Relaxed surfaces of Ba3ZnAl4 (P63mc)

Miller indices refer to the conventional cell with roughly a = 6.1 Å, c = 14.9 Å. A slab's termination, or an adsorbate's site, needn't be the most stable one. Unless it was free, the lattice is the bulk crystal's, which may come from another functional.

A (0001) slab (8 Al, 6 Ba and 2 Zn atoms), relaxed in r2SCAN with the first 8 atoms held:
16
Lattice="6.2514 0 0 -3.1257 5.4138 0 0 0 27.9441" pbc="T T F"
Al 0 3.609 11.354
Ba 3.126 1.805 11.488
Ba 0 0 13.132
Ba 0 3.609 14.812
Zn 3.126 1.805 14.945
Al 1.343 0.775 16.55
Al 4.909 0.775 16.55
Al 3.126 3.863 16.55
Ba 3.126 1.805 7.695
Zn 0 3.609 8.14
Al 0 1.551 9.619
Al -1.783 4.638 9.619
Al 1.783 4.638 9.619
Ba 0 3.609 18.296
Al 3.126 1.805 18.374
Ba 0 0 19.756

A (0001) slab (16 Al, 12 Ba and 4 Zn atoms), relaxed in r2SCAN with the first 10 atoms held:
32
Lattice="6.2514 0 0 0 10.8277 0 0 0 29.6232" pbc="T T F"
Al 0 3.609 13.033
Al 3.126 9.023 13.033
Ba 3.126 1.805 13.167
Ba 0 7.218 13.167
Ba 0 0 14.812
Ba 3.126 5.414 14.812
Ba 0 3.609 16.491
Ba 3.126 9.023 16.491
Zn 3.126 1.805 16.624
Zn 0 7.218 16.624
Ba 0 10.8 8.24
Ba 0 6.938 9.287
Zn 3.126 9.174 9.431
Ba 3.126 2.092 9.455
Zn 0 3.521 9.895
Al 3.126 7.104 11.168
Al 1.391 9.958 11.243
Al 4.86 9.958 11.243
Al 1.789 4.719 11.336
Al 4.463 4.719 11.336
Al 0 1.451 11.376
Al 1.344 0.72 18.213
Al 4.907 0.72 18.213
Al 3.126 3.935 18.153
Al 1.749 6.253 18.274
Al 4.502 6.253 18.274
Al 0 9.174 18.354
Al 3.126 1.893 19.832
Ba 0 3.336 20.121
Al 0 7.098 20.155
Ba 3.126 9.259 20.246
Ba 3.126 5.403 21.296
